Relaxed structures from a DFT study of interstitial H in amorphous InGaZnO4 (cooled at 3 K/ps)

They can include metastable forms and reference structures, such as a clean host or a free molecule. Learned potentials proposed many of the starting structures, and made any amorphous part.

A periodic cell (Ga24HIn24O96Zn24, charge +1), relaxed in r2SCAN:
169
Lattice="12.9457 0 0 0 12.9457 0 0 0 12.9457" pbc="T T T"
O 10.045 4.488 0.016
Zn 3.393 7.927 0.033
O 2.838 2.961 0.067
Zn 3.461 4.846 0.08
O 2.311 6.303 0.095
In 11.167 8.42 0.145
O 5.483 1.113 0.163
Zn 0.976 2.368 0.309
O 5.241 7.848 0.346
O 8.247 12.896 0.295
O 12.444 6.638 0.509
Ga 4.653 12.401 0.672
O 9.533 7.423 0.831
In 2.24 10.4 0.822
O 5.152 4.311 0.861
Ga 11.998 4.827 0.94
Ga 9.853 0.548 0.976
Zn 12.308 11.41 0.986
Zn 7.249 1.678 1.256
In 6.359 5.877 1.478
O 12.292 9.515 1.496
O 7.669 9.986 1.457
In 4.351 2.419 1.554
Ga 9.437 3.733 1.637
Zn 5.813 9.326 1.61
O 4.346 10.746 1.616
O 11.159 12.625 1.899
In 1.186 6.777 1.952
Ga 8.65 8.522 1.977
O 2.413 8.568 1.956
O 3.82 0.446 2.105
O 0.631 4.785 2.073
O 1.169 11.687 2.058
O 0.674 1.827 2.223
O 9.197 1.909 2.202
O 7.94 4.595 2.159
O 11.004 4.244 2.426
O 7.111 7.605 2.373
Zn 2.039 0.451 2.641
O 6.127 2.099 2.764
Zn 12.135 0.803 3.079
Ga 1.237 3.429 3.086
O 3.103 3.402 3.103
O 2.989 6.25 3.128
Ga 11.828 9.027 3.176
O 9.939 9.028 3.292
O 12.75 7.467 3.432
Ga 3.298 8.044 3.52
O 5.684 5.614 3.574
O 4.937 8.847 3.551
Zn 4.594 10.844 3.625
Ga 3.976 4.888 3.851
Zn 1.187 11.272 3.973
Ga 5.876 0.864 4.067
In 7.683 4.697 4.186
Zn 9.278 1.698 4.255
Zn 11.364 4.379 4.314
O 12.471 10.361 4.319
O 5.948 11.999 4.304
In 6.511 7.638 4.386
O 1.277 0.29 4.577
O 0.164 3.419 4.594
O 8.432 6.607 4.633
O 11.231 0.92 4.837
O 2.968 10.957 4.774
O 9.492 3.58 4.889
Ga 9.297 9.709 4.911
O 4.343 1.328 5.027
O 2.302 8.045 5.03
O 9.397 11.535 5.022
O 7.554 1.077 5.062
O 7.484 9.452 5.172
H 12.23 10.44 5.279
In 0.393 7.051 5.367
O 11.383 5.962 5.477
Zn 7.496 11.947 5.539
O 3.939 4.45 5.651
In 0.265 1.768 5.79
O 6.779 4.126 5.882
Ga 9.754 6.782 5.879
In 3.072 12.808 5.916
Ga 10.631 12.462 6.017
Ga 3.903 2.706 6.204
O 10.082 8.594 6.172
Zn 6.882 2.279 6.44
O 5.945 7.329 6.356
In 2.17 9.592 6.395
O 0.299 8.669 6.667
O 2.3 1.92 6.773
Ga 9.468 3.828 6.763
O 11.729 11.163 6.766
In 5.479 5.375 6.92
O 0.877 5.682 6.872
O 11.238 3.553 7.248
O 9.158 5.6 7.22
In 7.026 9.002 7.156
O 1.838 11.511 7.194
Zn 11.973 5.343 7.416
O 10.091 0.472 7.493
O 5.232 2.459 7.495
O 7.715 11.487 7.452
O 8.366 2.652 7.64
In 11.536 9.103 7.739
O 4.342 12.725 7.7
O 12.877 1.113 7.754
O 3.15 8.421 7.827
In 2.092 6.617 8.176
Zn 11.103 1.934 8.34
O 3.838 5.521 8.316
O 11.395 7.03 8.295
Zn 6.024 11.745 8.301
In 12.925 11.953 8.328
O 5.622 9.847 8.367
O 8.002 8.1 8.707
In 1.639 1.771 8.848
Zn 3.055 11.729 8.757
O 6.436 5.33 8.864
Ga 4.971 1.372 9.011
In 9.199 12.35 9.036
In 8.368 6.031 9.12
Ga 4.346 8.831 9.145
Ga 7.773 2.75 9.35
O 10.258 9.719 9.317
O 0.117 10.06 9.289
O 1.56 12.637 9.679
Ga 4.877 5.677 9.801
O 3.418 1.704 9.856
O 11.329 12.414 9.883
O 5.658 12.768 9.942
O 1.376 3.492 9.977
O 1.885 7.398 10.042
Ga 8.567 9.293 9.993
O 3.463 10.264 10.007
O 6.158 2.429 10.143
O 8.709 4.139 10.099
Ga 11.252 6.957 10.091
O 8.581 1.19 10.176
O 11.387 2.606 10.18
O 5.036 7.514 10.34
Zn 1.626 9.353 10.315
O 8.215 11.127 10.384
O 12.431 5.602 10.525
O 9.535 6.834 10.687
Ga 12.698 3.801 10.757
In 11.602 10.488 10.831
Zn 4.657 11.378 11.046
Zn 3.076 3.124 11.056
Zn 11.805 0.833 11.196
O 4.465 4.599 11.206
O 12.069 8.254 11.198
In 6.883 0.717 11.513
In 9.617 2.905 11.531
O 7.602 8.862 11.546
Ga 1.509 12.523 11.553
In 0.789 6.857 11.689
O 0.669 1.147 11.823
Ga 6.294 7.637 11.766
Zn 6.226 3.919 11.98
O 1.98 8.991 12.236
O 0.231 11.29 12.164
O 7.016 5.961 12.285
Zn 9.002 6.093 12.421
O 10.253 10.273 12.448
O 5.96 11.551 12.409
O 3.099 11.992 12.395
In 8.083 10.826 12.55
O 10.665 1.479 12.606
O 7.677 2.722 12.554
O 12.772 3.77 12.593

A periodic cell (Ga24HIn24O96Zn24, charge +1), relaxed in HSE06:
169
Lattice="12.9457 0 0 0 12.9457 0 0 0 12.9457" pbc="T T T"
O 2.848 2.972 0.045
O 10.028 4.479 0.021
O 5.47 1.11 0.14
Zn 3.465 4.85 0.067
O 2.302 6.305 0.102
Zn 3.382 7.923 0.052
In 11.178 8.433 0.141
Zn 0.986 2.374 0.298
O 5.239 7.883 0.328
O 8.236 12.894 0.279
O 12.457 6.642 0.527
Ga 4.648 12.407 0.668
O 9.549 7.443 0.826
In 2.273 10.404 0.845
O 5.155 4.322 0.861
Ga 9.84 0.548 0.953
Ga 12.015 4.836 0.956
Zn 12.309 11.394 0.985
Zn 7.248 1.661 1.238
O 7.675 9.975 1.42
In 4.348 2.42 1.531
In 6.39 5.856 1.488
O 12.245 9.514 1.523
Ga 9.448 3.735 1.645
Zn 5.812 9.35 1.579
O 4.343 10.763 1.634
O 11.155 12.637 1.865
In 1.184 6.782 1.969
Ga 8.656 8.532 1.97
O 2.417 8.56 1.964
O 3.797 0.464 2.064
O 0.635 4.795 2.099
O 1.174 11.663 2.063
O 0.681 1.83 2.222
O 9.206 1.913 2.187
O 7.952 4.584 2.19
O 11.011 4.253 2.428
O 7.132 7.589 2.364
Zn 2.03 0.437 2.639
O 6.107 2.064 2.73
Zn 12.116 0.816 3.048
Ga 1.246 3.424 3.087
O 3.11 3.412 3.081
O 2.982 6.256 3.158
Ga 11.798 9.024 3.201
O 9.908 9.028 3.323
O 12.757 7.484 3.448
Ga 3.301 8.047 3.529
O 4.946 8.838 3.542
O 5.689 5.606 3.559
Zn 4.616 10.833 3.654
Ga 3.981 4.887 3.844
Zn 1.192 11.251 3.981
Ga 5.881 0.854 4.052
Zn 9.289 1.711 4.242
In 7.701 4.707 4.208
Zn 11.387 4.375 4.321
O 12.47 10.348 4.337
O 5.981 11.995 4.303
In 6.506 7.616 4.35
O 1.3 0.267 4.578
O 0.175 3.381 4.594
O 8.424 6.607 4.667
O 11.239 0.898 4.82
O 2.981 10.95 4.795
O 9.503 3.586 4.9
O 7.556 1.108 5.025
O 4.343 1.289 5.016
O 2.299 8.08 5.029
Ga 9.267 9.688 4.959
O 9.382 11.508 5.074
O 7.468 9.385 5.261
H 12.226 10.437 5.289
In 0.406 7.082 5.376
O 11.403 5.965 5.474
O 3.937 4.41 5.633
Zn 7.509 12.018 5.578
In 0.288 1.726 5.767
O 6.766 4.112 5.863
Ga 9.777 6.775 5.885
In 3.073 12.788 5.926
Ga 10.635 12.458 6.025
Ga 3.906 2.668 6.18
O 10.118 8.579 6.171
O 5.852 7.234 6.281
Zn 6.905 2.274 6.439
In 2.176 9.595 6.415
O 0.313 8.682 6.679
O 2.306 1.898 6.759
Ga 9.49 3.832 6.772
O 11.728 11.162 6.78
In 5.45 5.301 6.921
O 0.908 5.725 6.872
O 9.168 5.601 7.224
In 6.913 8.785 7.157
O 1.828 11.507 7.197
O 11.25 3.578 7.261
Zn 12.009 5.355 7.411
O 10.142 0.505 7.485
O 5.232 2.437 7.469
O 7.706 11.795 7.503
O 8.371 2.673 7.646
O 12.901 1.111 7.735
In 11.553 9.095 7.743
O 4.326 12.717 7.708
O 3.168 8.425 7.832
In 2.11 6.632 8.193
Zn 11.149 1.957 8.336
O 3.835 5.516 8.326
O 11.433 7.027 8.302
O 5.647 9.82 8.345
Zn 6.009 11.726 8.315
In 12.909 11.958 8.337
O 8.006 8.074 8.697
In 1.639 1.776 8.83
O 6.437 5.362 8.842
Zn 3.024 11.743 8.766
Ga 4.962 1.354 8.989
In 9.154 12.449 9.014
In 8.384 6.012 9.121
Ga 4.343 8.852 9.162
Ga 7.758 2.756 9.346
O 0.11 10.078 9.302
O 10.297 9.594 9.354
O 1.538 12.654 9.686
O 3.413 1.718 9.818
Ga 4.888 5.694 9.794
O 11.306 12.412 9.868
O 1.357 3.469 9.978
Ga 8.571 9.299 9.961
O 3.466 10.276 10.002
O 5.636 12.766 9.961
O 6.143 2.417 10.107
O 8.676 4.137 10.114
Ga 11.266 6.975 10.093
O 1.881 7.405 10.054
O 8.559 1.214 10.189
O 11.378 2.624 10.188
O 5.05 7.525 10.33
Zn 1.608 9.36 10.343
O 8.272 11.128 10.355
O 12.44 5.609 10.542
O 9.553 6.793 10.675
Ga 12.693 3.808 10.769
In 11.571 10.499 10.819
Zn 3.087 3.129 11.029
Zn 4.638 11.399 11.066
Zn 11.79 0.839 11.187
O 4.474 4.613 11.194
O 12.089 8.246 11.219
In 6.855 0.744 11.502
In 9.599 2.915 11.534
O 7.599 8.873 11.506
Ga 1.482 12.513 11.559
In 0.788 6.852 11.698
O 0.647 1.13 11.847
Ga 6.298 7.653 11.77
Zn 6.225 3.946 11.994
O 0.195 11.292 12.146
O 7.02 5.983 12.307
O 1.995 9.022 12.257
Zn 9.016 6.106 12.422
O 10.248 10.266 12.438
O 5.951 11.535 12.424
O 3.079 11.991 12.398
O 7.655 2.72 12.538
In 8.085 10.829 12.518
O 10.632 1.48 12.581
O 12.769 3.777 12.605

A periodic cell (Ga24HIn24O96Zn24, charge +1), relaxed in r2SCAN:
169
Lattice="12.9457 0 0 0 12.9457 0 0 0 12.9457" pbc="T T T"
Zn 3.461 4.867 0.046
O 2.294 6.31 0.119
Zn 3.371 7.933 0.067
In 11.122 8.403 0.129
O 5.455 1.151 0.163
O 8.205 12.928 0.217
Zn 1.032 2.399 0.302
O 5.224 7.851 0.343
O 12.429 6.657 0.511
Ga 4.628 12.431 0.666
O 9.493 7.413 0.833
In 2.237 10.415 0.783
O 5.138 4.343 0.868
Ga 9.794 0.574 0.95
Ga 12.012 4.841 0.967
Zn 12.365 11.484 0.969
Zn 7.198 1.758 1.237
O 12.263 9.553 1.402
In 6.328 5.916 1.474
O 7.652 10.014 1.467
In 4.288 2.437 1.563
Ga 9.418 3.756 1.603
Zn 5.796 9.334 1.621
O 4.322 10.741 1.567
O 10.886 12.357 1.802
In 1.163 6.819 1.971
Ga 8.627 8.537 1.966
O 2.395 8.598 1.956
O 1.161 11.673 2.021
O 3.789 0.441 2.103
O 0.85 1.925 2.13
O 7.914 4.618 2.12
O 9.142 1.928 2.168
O 0.566 4.864 2.189
O 10.948 4.317 2.412
O 7.077 7.642 2.369
Zn 1.948 0.465 2.608
O 6.092 2.154 2.757
Ga 1.228 3.431 3.085
O 3.113 3.464 3.106
O 2.995 6.292 3.118
Ga 11.854 9.171 3.13
O 9.942 9.061 3.248
O 12.765 7.623 3.436
Ga 3.266 8.076 3.536
O 5.689 5.651 3.589
O 4.907 8.874 3.559
Zn 4.487 10.867 3.564
Zn 11.045 12.154 3.642
Ga 3.975 4.93 3.848
Ga 5.847 0.877 4.016
Zn 1.107 11.274 3.963
In 7.683 4.725 4.147
Zn 9.232 1.735 4.206
O 12.227 10.659 4.191
O 5.902 12 4.15
Zn 11.379 4.359 4.287
In 6.479 7.66 4.389
O 1.318 0.236 4.596
O 0.141 3.394 4.609
O 8.43 6.642 4.592
O 2.905 10.926 4.754
O 11.015 0.767 4.931
O 9.485 3.59 4.862
Ga 9.295 9.64 4.882
O 9.444 11.507 4.922
O 7.536 1.029 5.023
O 4.342 1.327 5.007
O 2.287 8.026 5.064
O 7.477 9.484 5.103
In 0.337 7.114 5.364
Zn 7.361 11.8 5.397
O 11.374 5.973 5.451
In 0.149 1.632 5.627
O 3.974 4.469 5.646
O 6.85 4.131 5.875
Ga 9.737 6.77 5.853
In 3.049 12.816 5.886
H 12.045 10.872 5.954
Ga 3.881 2.713 6.167
O 10.023 8.588 6.212
Ga 10.313 12.527 6.217
Zn 6.864 2.254 6.388
O 6.004 7.352 6.381
In 2.143 9.599 6.391
O 0.164 8.843 6.524
O 2.279 1.923 6.714
Ga 9.396 3.834 6.737
O 11.624 11.237 6.781
In 5.524 5.377 6.896
O 0.831 5.764 6.878
O 11.165 3.561 7.244
O 9.138 5.613 7.2
In 7.094 9.067 7.155
O 1.808 11.514 7.193
O 7.675 11.346 7.27
O 5.229 2.47 7.445
Zn 11.949 5.318 7.379
O 8.335 2.623 7.616
O 4.358 12.713 7.641
O 9.999 0.469 7.721
O 12.835 1.086 7.683
O 3.084 8.426 7.848
In 11.503 9.037 7.794
In 2.117 6.565 8.194
O 3.872 5.513 8.293
O 11.374 7.001 8.315
O 5.603 9.851 8.319
Zn 6.077 11.737 8.262
Zn 11.133 1.987 8.359
In 0.024 11.975 8.376
O 8.034 8.128 8.722
Zn 3.087 11.743 8.724
In 1.632 1.817 8.75
O 6.461 5.323 8.846
Ga 4.975 1.366 8.947
In 8.378 6.056 9.108
Ga 4.35 8.835 9.108
Ga 7.77 2.767 9.331
O 10.245 9.836 9.289
O 0.119 10.047 9.257
In 9.302 12.359 9.32
O 1.595 12.671 9.652
O 3.414 1.724 9.767
Ga 4.907 5.681 9.779
O 1.38 3.517 9.917
O 5.669 12.764 9.887
O 1.87 7.368 10.044
Ga 8.603 9.278 10.048
O 3.463 10.271 9.978
O 11.402 12.415 9.955
O 6.154 2.414 10.096
O 8.744 4.148 10.052
Ga 11.252 6.911 10.117
O 8.595 1.237 10.248
O 11.412 2.609 10.203
O 5.034 7.52 10.308
Zn 1.662 9.326 10.276
O 8.116 11.11 10.371
O 12.44 5.591 10.538
O 9.526 6.874 10.695
Ga 12.734 3.797 10.776
In 11.658 10.453 10.854
Zn 3.106 3.122 10.994
Zn 4.659 11.384 11.016
O 4.48 4.616 11.182
O 12.066 8.247 11.181
Zn 11.855 0.87 11.253
In 6.83 0.756 11.508
In 9.611 2.909 11.521
Ga 1.542 12.578 11.524
O 7.568 8.873 11.56
In 0.786 6.861 11.708
O 0.725 1.214 11.775
Ga 6.263 7.646 11.754
Zn 6.21 3.967 12.014
O 0.246 11.352 12.139
O 1.973 8.992 12.213
O 6.997 5.977 12.268
O 10.149 10.167 12.294
Zn 8.975 6.09 12.419
O 5.932 11.59 12.393
O 3.107 12.014 12.359
O 7.657 2.771 12.539
O 10.677 1.495 12.628
O 12.824 3.821 12.61
In 8.027 10.844 12.555
O 2.89 2.99 12.933
O 10.036 4.493 12.926

A periodic cell (Ga24HIn24O96Zn24, charge +1), relaxed in HSE06:
169
Lattice="12.9457 0 0 0 12.9457 0 0 0 12.9457" pbc="T T T"
Zn 3.471 4.872 0.029
O 5.442 1.145 0.138
O 2.288 6.308 0.124
Zn 3.363 7.928 0.087
In 11.128 8.414 0.131
O 8.201 12.923 0.21
Zn 1.047 2.412 0.298
O 5.223 7.881 0.333
O 12.44 6.66 0.526
Ga 4.618 12.434 0.654
O 9.501 7.432 0.816
In 2.254 10.413 0.797
Ga 9.788 0.571 0.948
O 5.14 4.36 0.874
Ga 12.03 4.846 0.982
Zn 12.36 11.47 0.973
Zn 7.196 1.728 1.22
O 12.245 9.546 1.415
O 7.655 9.997 1.436
In 4.288 2.438 1.549
In 6.352 5.902 1.493
Ga 9.421 3.757 1.612
Zn 5.793 9.345 1.609
O 4.313 10.752 1.571
O 10.892 12.377 1.806
In 1.168 6.817 1.985
Ga 8.63 8.536 1.96
O 2.398 8.589 1.964
O 1.165 11.656 2.022
O 3.767 0.456 2.063
O 0.868 1.939 2.127
O 9.143 1.931 2.161
O 7.922 4.61 2.154
O 0.571 4.87 2.209
O 10.951 4.326 2.408
O 7.092 7.629 2.371
Zn 1.936 0.459 2.599
O 6.075 2.121 2.727
Ga 1.241 3.432 3.09
O 3.124 3.477 3.094
Ga 11.849 9.163 3.14
O 2.985 6.297 3.153
O 9.938 9.057 3.251
O 12.779 7.629 3.449
Ga 3.267 8.079 3.546
O 5.693 5.655 3.59
O 4.909 8.869 3.552
Zn 4.485 10.862 3.574
Zn 11.032 12.139 3.646
Ga 3.981 4.933 3.851
Ga 5.843 0.875 4.012
Zn 1.106 11.272 3.966
O 5.912 12.002 4.116
Zn 9.227 1.742 4.204
In 7.699 4.746 4.171
O 12.226 10.651 4.192
Zn 11.395 4.362 4.284
In 6.484 7.661 4.377
O 1.319 0.232 4.599
O 0.146 3.366 4.607
O 8.437 6.645 4.612
O 2.908 10.934 4.774
O 11.009 0.754 4.943
O 9.488 3.594 4.872
Ga 9.3 9.627 4.891
O 9.447 11.493 4.939
O 7.524 1.043 5.01
O 4.333 1.309 4.999
O 2.28 8.062 5.065
O 7.489 9.452 5.098
O 11.392 5.977 5.45
In 0.346 7.14 5.375
Zn 7.357 11.786 5.368
In 0.147 1.612 5.619
O 3.983 4.454 5.643
O 6.837 4.155 5.875
Ga 9.756 6.771 5.857
In 3.04 12.814 5.892
H 12.049 10.875 5.969
Ga 3.885 2.699 6.159
O 10.061 8.581 6.201
Ga 10.315 12.517 6.229
Zn 6.88 2.278 6.382
O 5.984 7.357 6.354
In 2.142 9.606 6.407
O 0.17 8.853 6.541
O 2.282 1.916 6.712
Ga 9.423 3.838 6.744
O 11.632 11.242 6.79
In 5.512 5.396 6.885
O 0.85 5.8 6.881
In 7.06 9.066 7.142
O 9.164 5.613 7.204
O 7.612 11.303 7.224
O 1.797 11.513 7.197
O 11.181 3.567 7.255
O 5.231 2.436 7.423
Zn 11.972 5.327 7.372
O 8.349 2.637 7.613
O 4.342 12.699 7.638
O 9.995 0.451 7.736
O 12.842 1.079 7.672
In 11.51 9.028 7.803
O 3.076 8.436 7.858
In 2.122 6.582 8.207
O 3.874 5.539 8.291
O 11.405 7.003 8.328
O 5.603 9.823 8.348
Zn 6.054 11.714 8.254
Zn 11.149 1.987 8.359
In 0.024 11.974 8.384
In 1.632 1.816 8.736
O 8.047 8.131 8.681
Zn 3.067 11.745 8.73
O 6.459 5.356 8.826
Ga 4.971 1.347 8.926
In 8.377 6.057 9.091
Ga 4.336 8.832 9.127
Ga 7.769 2.763 9.323
O 10.261 9.807 9.298
O 0.112 10.058 9.27
In 9.337 12.402 9.377
O 3.413 1.728 9.733
O 1.581 12.683 9.656
Ga 4.914 5.69 9.772
O 1.361 3.485 9.922
O 5.662 12.753 9.881
Ga 8.592 9.29 10.005
O 3.454 10.272 9.981
O 11.411 12.418 9.966
O 6.154 2.387 10.058
O 8.718 4.145 10.054
Ga 11.26 6.904 10.123
O 1.855 7.371 10.054
O 11.401 2.618 10.211
O 8.585 1.245 10.258
O 5.032 7.518 10.318
Zn 1.655 9.33 10.296
O 8.146 11.121 10.356
O 12.451 5.594 10.561
O 9.53 6.838 10.67
Ga 12.727 3.797 10.786
In 11.65 10.45 10.855
Zn 3.118 3.111 10.977
Zn 4.655 11.388 11.02
O 4.491 4.615 11.167
O 12.06 8.239 11.196
Zn 11.857 0.889 11.267
In 6.809 0.768 11.495
In 9.589 2.917 11.525
O 7.566 8.882 11.518
Ga 1.527 12.565 11.528
In 0.784 6.868 11.721
O 0.722 1.195 11.805
Ga 6.266 7.66 11.761
Zn 6.213 3.995 12.037
O 0.226 11.349 12.131
O 1.974 9.004 12.234
O 6.997 5.997 12.294
O 10.16 10.181 12.302
Zn 8.982 6.096 12.41
O 5.931 11.583 12.396
O 3.095 12.003 12.355
O 7.635 2.761 12.524
In 8.028 10.843 12.538
O 10.641 1.492 12.612
O 12.807 3.816 12.619
O 2.903 3 12.919
O 10.007 4.481 12.929

A periodic cell (Ga24HIn24O96Zn24, charge +1), relaxed in r2SCAN:
169
Lattice="12.9457 0 0 0 12.9457 0 0 0 12.9457" pbc="T T T"
Zn 3.461 4.879 0.023
O 8.348 12.85 0.037
In 11.141 8.355 0.132
O 2.266 6.3 0.156
Zn 3.372 7.895 0.182
O 5.534 1.189 0.272
Zn 1.012 2.437 0.261
O 5.237 7.814 0.34
O 12.424 6.64 0.535
Ga 4.682 12.461 0.7
O 5.149 4.32 0.806
O 9.485 7.358 0.781
Ga 9.799 0.568 0.93
In 2.317 10.453 0.863
Ga 12.011 4.828 0.954
Zn 12.383 11.462 0.986
Zn 7.16 2.131 1.343
In 6.334 5.896 1.419
O 12.306 9.518 1.37
O 7.65 9.993 1.409
In 4.243 2.455 1.562
Ga 9.456 3.739 1.588
Zn 5.806 9.317 1.615
O 4.378 10.762 1.593
O 10.907 12.371 1.805
Ga 8.616 8.506 1.879
In 1.143 6.818 2.013
O 2.399 8.592 2.014
O 1.172 11.684 2.042
O 3.802 0.457 2.13
O 0.854 1.93 2.086
O 7.866 4.488 2.053
O 9.119 1.906 2.159
O 0.56 4.85 2.174
O 7.066 7.623 2.32
O 10.963 4.295 2.413
Zn 1.945 0.476 2.614
O 6.024 2.302 2.864
Ga 1.203 3.419 3.078
O 3.086 3.463 3.105
O 9.937 9.05 3.145
Ga 11.863 9.163 3.095
O 2.94 6.288 3.211
O 5.661 5.617 3.534
O 12.757 7.621 3.491
Ga 3.245 8.072 3.596
O 4.894 8.849 3.573
Zn 4.524 10.846 3.611
Zn 11.071 12.131 3.653
Ga 3.953 4.911 3.864
Ga 5.821 0.909 4.011
Zn 1.085 11.28 4.003
In 7.591 4.592 4.085
O 12.232 10.625 4.141
O 5.923 12.034 4.111
Zn 9.274 1.674 4.237
Zn 11.368 4.338 4.299
In 6.482 7.607 4.345
O 8.384 6.515 4.464
O 1.332 0.249 4.593
O 0.123 3.368 4.601
Ga 9.227 9.672 4.724
O 9.461 3.55 4.842
O 2.917 10.94 4.777
O 9.451 11.508 4.905
O 11.045 0.707 4.979
O 7.526 1.042 5.018
O 7.43 9.475 5
O 4.354 1.329 5.062
O 2.23 8.074 5.106
O 11.354 5.969 5.428
In 0.309 7.143 5.44
Zn 7.388 11.881 5.372
In 0.123 1.608 5.624
O 3.973 4.458 5.661
Ga 9.667 6.688 5.728
O 6.804 4.082 5.853
In 3.043 12.828 5.911
O 9.876 8.529 6.032
Ga 3.882 2.715 6.217
O 6.037 7.34 6.35
Ga 10.377 12.413 6.283
Zn 6.842 2.218 6.42
In 2.139 9.639 6.419
O 2.28 1.917 6.743
Ga 9.346 3.821 6.712
In 5.541 5.38 6.885
O 0.811 5.75 6.91
O 0.23 8.744 6.859
O 9.05 5.604 7.119
In 7.123 9.099 7.076
O 11.426 11.159 7.125
O 11.117 3.59 7.229
O 7.675 11.356 7.219
O 1.766 11.542 7.201
Zn 11.906 5.337 7.394
O 5.225 2.468 7.509
In 11.218 9.062 7.525
O 9.931 0.551 7.667
O 12.812 1.115 7.684
O 8.274 2.673 7.656
O 4.332 12.708 7.684
O 3.044 8.474 7.913
In 2.091 6.595 8.214
O 11.264 7.021 8.213
O 5.588 9.878 8.175
Zn 6.069 11.761 8.216
Zn 11.098 2.011 8.323
O 3.876 5.576 8.255
In 12.899 11.997 8.344
O 8.074 8.158 8.638
H 0.425 9.38 8.652
Zn 3.038 11.746 8.747
In 1.618 1.802 8.767
O 6.47 5.316 8.845
Ga 4.981 1.387 9.02
In 8.399 6.085 9.051
Ga 4.417 8.867 9.061
In 9.278 12.469 9.298
Ga 7.725 2.859 9.367
O 10.46 9.452 9.436
O 0.445 10.055 9.365
Ga 4.898 5.718 9.748
O 1.537 12.667 9.65
O 3.396 1.698 9.819
O 1.361 3.545 9.877
O 5.776 12.815 9.878
Ga 11.245 7.103 10.022
O 3.575 10.305 9.986
O 11.382 12.356 9.979
O 8.748 4.213 10.083
O 1.904 7.311 10.121
Ga 8.703 9.165 10.061
O 8.587 1.313 10.246
O 6.132 2.495 10.197
O 11.408 2.594 10.181
O 5.069 7.55 10.263
O 8.279 11.026 10.278
O 12.339 5.632 10.428
Zn 1.922 9.256 10.466
Ga 12.692 3.841 10.696
O 9.513 6.969 10.652
In 11.689 10.42 10.896
Zn 3.068 3.166 10.967
Zn 4.709 11.462 11.016
O 4.424 4.667 11.146
O 12.173 8.239 11.217
Zn 11.847 0.848 11.258
In 9.637 2.915 11.507
O 7.539 8.885 11.515
Ga 1.553 12.592 11.536
In 6.889 0.795 11.601
In 0.742 6.709 11.704
Ga 6.26 7.641 11.736
O 0.719 1.227 11.755
Zn 6.185 3.955 11.917
O 0.241 11.366 12.128
O 7 5.964 12.217
Zn 8.987 6.062 12.328
O 2.088 9.048 12.331
O 10.162 10.091 12.302
O 5.972 11.653 12.394
O 3.136 12.065 12.372
O 7.684 2.798 12.539
O 12.886 3.928 12.532
In 8.066 10.815 12.49
O 10.724 1.547 12.658
O 2.882 3.001 12.912
O 10.072 4.497 12.917
